Relaxed surfaces of PbMg3Ti4O12 (Im-3)

Miller indices refer to the conventional cell with roughly a = 7.5 Å. A slab's termination, or an adsorbate's site, needn't be the most stable one. Unless it was free, the lattice is the bulk crystal's, which may come from another functional.

A (211) slab (12 Mg, 48 O, 4 Pb and 16 Ti atoms), relaxed in r2SCAN with the first 31 atoms held:
80
Lattice="6.4886 0 0 0 10.5959 0 0 0 27.7842" pbc="T T F"
O 2.654 8.983 11.605
O 2.143 6.309 11.924
O 4.306 0.601 12.189
Ti 1.081 2.649 12.175
Mg 4.326 2.649 12.175
O 4.346 4.697 12.161
Ti 1.081 7.947 12.175
Mg 4.326 7.947 12.175
O 0.02 9.584 12.426
O 5.998 6.911 12.745
O 0.491 4.286 13.092
O 2.654 2.624 13.357
O 0.02 1.613 13.468
Pb 2.163 0 13.704
Ti 5.407 0 13.704
Mg 2.163 5.298 13.704
Ti 5.407 5.298 13.704
O 4.306 8.983 13.941
O 1.672 7.972 14.051
O 3.835 6.309 14.317
O 4.817 3.685 14.664
O 4.306 1.011 14.983
Mg 0 2.649 15.234
Ti 3.244 2.649 15.234
O 6.469 5.899 15.248
Mg 0 7.947 15.234
Ti 3.244 7.947 15.234
O 0.02 9.994 15.219
O 2.183 4.286 15.485
O 1.672 1.613 15.803
O 2.654 9.584 16.151
O 1.753 0.18 6.543
Pb 3.832 10.403 7.297
O 0.105 8.527 7.871
Ti 0.796 10.238 7.906
O 3.804 8.15 8.039
O 0.496 3.35 8.563
O 6.215 0.825 8.785
Mg 1.987 7.768 8.948
Mg 2.39 3.022 9.107
O 2.13 9.842 9.112
Ti 5.522 2.635 9.189
O 2.157 5.817 9.244
Ti 5.208 8.113 9.185
O 3.636 1.413 9.282
O 4.216 4.002 9.333
O 4.81 9.593 10.131
O 0.47 7.776 10.33
O 4.423 6.859 10.382
Pb 0.186 5.377 10.531
Ti 3.126 0.013 10.623
Ti 3.299 5.335 10.559
Mg 6.226 0.252 10.862
O 2.095 3.661 10.949
O 5.934 2.444 10.988
O 1.648 0.973 11.254
O 4.867 7.792 16.4
O 2.205 6.94 16.571
Pb 4.318 5.226 16.669
Ti 1.064 5.443 16.789
Ti 0.994 0.032 16.926
Mg 4.013 0.323 17.015
O 6.455 3.686 16.961
O 3.841 2.604 17.147
O 5.922 1.006 17.507
O 0.57 8.911 17.886
Mg 2.047 2.573 18.039
O 2.187 0.596 18.124
Ti 5.402 8.06 18.139
Mg 2.537 8.41 18.071
O 2.215 4.632 18.199
O 0.011 6.181 18.167
Ti 5.61 2.701 18.276
O 4.312 9.407 18.39
O 3.815 6.971 18.983
O 0.536 2.811 19.345
O 4.774 4.147 19.455
Ti 3.272 5.315 19.584
Mg 0.381 4.793 19.682
O 1.969 5.339 20.731

A (100) slab (9 Mg, 36 O, 3 Pb and 12 Ti atoms), relaxed in r2SCAN with the first 24 atoms held:
60
Lattice="7.4924 0 0 0 7.4924 0 0 0 25.9386" pbc="T T F"
Ti 1.873 1.873 11.096
Ti 5.619 1.873 11.096
Ti 1.873 5.619 11.096
Ti 5.619 5.619 11.096
O 0 1.43 11.504
O 1.465 3.746 11.539
O 6.027 3.746 11.539
O 0 6.062 11.504
Mg 0 0 12.969
Mg 3.746 0 12.969
O 2.316 1.465 12.969
O 5.177 1.465 12.969
Mg 0 3.746 12.969
Pb 3.746 3.746 12.969
O 2.316 6.027 12.969
O 5.177 6.027 12.969
O 0 1.43 14.435
O 1.465 3.746 14.4
O 6.027 3.746 14.4
O 0 6.062 14.435
Ti 1.873 1.873 14.842
Ti 5.619 1.873 14.842
Ti 1.873 5.619 14.842
Ti 5.619 5.619 14.842
O 1.466 0 6.829
O 3.666 2.455 7.18
O 3.666 5.038 7.18
Ti 2.413 1.43 7.687
Ti 2.413 6.062 7.687
O 3.494 0 8.235
Mg 4.742 3.746 8.288
Pb 7.011 0 8.812
O 1.403 2.169 9.111
O 1.403 5.323 9.111
O 6.016 2.363 9.261
O 6.016 5.13 9.261
Mg 0.023 3.746 9.539
Mg 3.757 0 10.03
O 5.502 0 10.645
O 2.027 0 10.747
O 3.725 2.003 10.707
O 3.725 5.489 10.707
O 2.027 0 15.192
O 3.725 2.003 15.232
O 3.725 5.489 15.232
O 5.502 0 15.294
Mg 3.757 0 15.909
Mg 0.023 3.746 16.4
O 6.016 2.363 16.678
O 6.016 5.13 16.678
O 1.403 2.169 16.828
O 1.403 5.323 16.828
Pb 7.011 0 17.127
O 3.494 0 17.704
Mg 4.742 3.746 17.65
Ti 2.413 1.43 18.252
Ti 2.413 6.062 18.252
O 3.666 2.455 18.758
O 3.666 5.038 18.758
O 1.466 0 19.11

A (211) slab (12 Mg, 48 O, 4 Pb and 16 Ti atoms), relaxed in r2SCAN with the first 29 atoms held:
80
Lattice="6.4886 0 0 0 10.5959 0 0 0 26.5878" pbc="T T F"
Ti 1.081 0 11.021
Pb 4.326 0 11.021
Ti 1.081 5.298 11.021
Mg 4.326 5.298 11.021
O 6.469 8.983 11.258
O 3.835 7.972 11.368
O 5.998 6.309 11.634
O 0.491 3.685 11.981
O 6.469 1.011 12.3
O 2.183 9.994 12.536
Mg 2.163 2.649 12.551
Ti 5.407 2.649 12.551
O 2.143 5.899 12.565
Mg 2.163 7.947 12.551
Ti 5.407 7.947 12.551
O 4.346 4.286 12.801
O 3.835 1.613 13.12
O 4.817 9.584 13.468
O 0.491 7.922 13.733
O 4.346 6.911 13.843
Mg 0 0 14.08
Ti 3.244 0 14.08
Pb 0 5.298 14.08
Ti 3.244 5.298 14.08
O 2.143 3.685 14.317
O 5.998 2.674 14.427
O 1.672 1.011 14.692
O 2.654 8.983 15.04
O 2.143 6.309 15.358
Pb 2.034 5.654 6.706
O 0.208 0.04 7.002
O 6.382 5.866 6.962
O 2.571 7.551 7.632
O 4.081 3.908 7.974
Mg 1.793 0.528 8.119
Ti 5.375 10.592 8.129
Ti 5.364 5.167 8.241
O 3.826 1.07 8.309
O 1.641 2.555 8.419
O 4.864 8.962 8.805
Ti 3.204 2.803 9.242
O 4.542 6.421 9.293
Ti 3.018 7.953 9.288
O 6.436 0.632 9.543
O 6.47 4.572 9.547
O 2.153 9.634 9.583
Mg 6.132 7.715 9.764
Mg 0.265 2.617 9.919
O 1.542 6.927 10.037
O 2.639 4.318 10.38
O 4.821 2.616 10.671
O 2.102 1.598 10.779
Mg 4.181 2.566 15.341
O 4.344 0.542 15.531
O 4.432 4.65 15.541
Ti 1.137 8.018 15.484
Mg 4.527 8.452 15.535
Ti 1.071 2.581 15.641
O 6.419 9.352 15.774
O 0.433 4.228 16.539
O 2.717 2.684 16.71
O 0.149 1.595 16.95
O 0.103 6.844 16.997
Ti 5.283 5.251 17.099
Mg 1.861 5.571 17.179
Ti 5.299 0.184 17.442
O 3.778 6.325 17.415
O 4.261 9.085 17.411
Pb 2.006 0.049 17.934
O 4.356 1.308 18.433
O 5.01 3.996 18.388
Ti 3.137 2.972 18.511
Mg 0.337 3.064 18.466
Ti 3.769 7.748 18.618
O 6.427 10.009 18.606
O 2.021 4.375 18.705
Mg 0.169 8.078 18.879
O 2.062 8.064 19.037
O 1.835 1.912 19.22
O 5.064 7.477 19.739

A (110) slab (6 Mg, 24 O, 2 Pb and 8 Ti atoms), relaxed in r2SCAN with the first 16 atoms held:
40
Lattice="6.4886 0 0 -2.1629 6.1175 0 0 0 24.6944" pbc="T T F"
Ti 1.081 1.529 11.01
Mg 4.326 1.529 11.01
O 1.672 3.406 10.986
Mg 0 4.588 11.01
Ti 3.244 4.588 11.01
O -1.672 5.77 11.035
O -0.491 2.099 12.047
O 2.183 5.881 12.047
O 2.143 1.278 12.648
O 3.835 3.671 12.648
O -0.02 4.602 13.058
Pb 0 0 13.659
Ti 3.244 0 13.659
Ti -1.081 3.059 13.659
Mg 2.163 3.059 13.659
O 4.346 1.515 14.261
O 1.753 0.592 7.477
O 4.352 4.268 7.477
O 4.567 1.359 7.816
Mg 6.361 0.09 8.206
Pb 2.068 3.126 8.297
Ti 3.143 0.146 8.426
Ti 5.236 3.106 8.426
O 0.164 4.472 8.859
O 0.177 1.801 9.355
O 2.687 5.35 9.355
O 2.711 0.972 10.003
O 4.314 3.237 10.003
O 0.558 2.447 14.653
O 2.205 4.776 14.653
O 2.189 0.247 15.241
O 4.823 3.971 15.241
Mg 4.401 1.476 16.342
Ti 0.985 1.728 16.297
Mg -0.032 4.611 16.256
Ti 3.025 4.613 16.297
O 6.202 0.203 16.418
O 2.717 2.667 16.611
O -0.167 2.755 17.141
O 1.673 5.357 17.141

A (310) slab (15 Mg, 60 O, 5 Pb and 20 Ti atoms), relaxed in r2SCAN with the first 37 atoms held:
100
Lattice="7.4924 0 0 -3.7462 11.8465 0 0 0 27.0955" pbc="T T F"
Ti 1.873 3.554 11.453
Ti 5.619 3.554 11.453
Mg 0 9.477 11.453
Pb 3.746 9.477 11.453
O 0 3.027 11.744
O -1.43 5.46 11.658
O 1.43 5.46 11.658
O -1.465 10.834 11.905
O 1.465 10.834 11.905
O 3.746 6.861 12.089
Mg 0 1.185 12.638
Mg 3.746 1.185 12.638
Ti -1.873 7.108 12.638
Ti 1.873 7.108 12.638
O 0 7.355 13.186
O 2.281 3.382 13.37
O 5.211 3.382 13.37
O 3.746 11.189 13.531
O -2.316 8.756 13.617
O 2.316 8.756 13.617
Pb 0 4.739 13.822
Mg 3.746 4.739 13.822
Ti -1.873 10.662 13.822
Ti 1.873 10.662 13.822
O 2.316 0.721 14.028
O 5.177 0.721 14.028
O 0 10.135 14.113
O 2.281 6.096 14.275
O 5.211 6.096 14.275
O 0 2.122 14.458
Ti 1.873 2.369 15.007
Ti 5.619 2.369 15.007
Mg 0 8.293 15.007
Mg 3.746 8.293 15.007
O 3.746 2.616 15.556
O -2.281 10.49 15.739
O 2.281 10.49 15.739
O 0 4.658 7.311
O 3.746 4.713 7.852
Ti 1.737 4.763 8.098
Ti 5.755 4.763 8.098
O 0 8.385 8.601
O 1.536 1.014 8.698
O 5.956 1.014 8.698
Pb 3.746 2.051 8.896
O -1.638 6.248 9.034
O 1.638 6.248 9.034
O 3.746 7.814 9.195
Ti -1.811 8.352 9.152
Ti 1.811 8.352 9.152
O -2.193 10.066 9.329
O 2.193 10.066 9.329
Mg 0 2.084 9.351
O 1.438 3.632 9.439
O 6.055 3.632 9.439
O 0 11.728 9.813
Ti -1.883 11.825 10.102
Ti 1.883 11.825 10.102
Mg 3.746 5.999 10.172
Mg 0 6.262 10.406
O 0 0.275 10.804
O -1.366 8.065 10.943
O 1.366 8.065 10.943
O 3.746 4.147 11.021
O 2.321 1.736 11.235
O 5.172 1.736 11.235
Mg 0 0.062 15.723
O 0 6.484 15.861
O 1.405 4.011 15.951
O 6.087 4.011 15.951
Pb 0 11.763 16.156
Ti -1.818 5.823 16.272
Ti 1.818 5.823 16.272
O -2.371 7.791 16.439
O 2.371 7.791 16.439
O 1.439 1.258 16.576
O 6.053 1.258 16.576
O 3.746 5.347 16.771
O 0 9.339 16.851
Ti -1.936 9.331 17.393
Ti 1.936 9.331 17.393
Mg 3.746 3.418 17.549
Mg 0 4.093 17.896
O -1.36 5.792 18.04
O 1.36 5.792 18.04
O 3.746 9.432 18.011
O 3.746 1.455 18.331
Ti 1.791 1.374 18.374
Ti 5.701 1.374 18.374
Mg 0 7.188 18.38
O 1.759 3.135 18.538
O 5.734 3.135 18.538
Pb 3.746 6.882 18.581
O -1.707 11.13 18.676
O 1.707 11.13 18.676
O -1.351 8.538 18.946
O 1.351 8.538 18.946
O 0 1.043 19.102
Mg 3.746 10.982 19.117
Mg 0 10.111 19.154
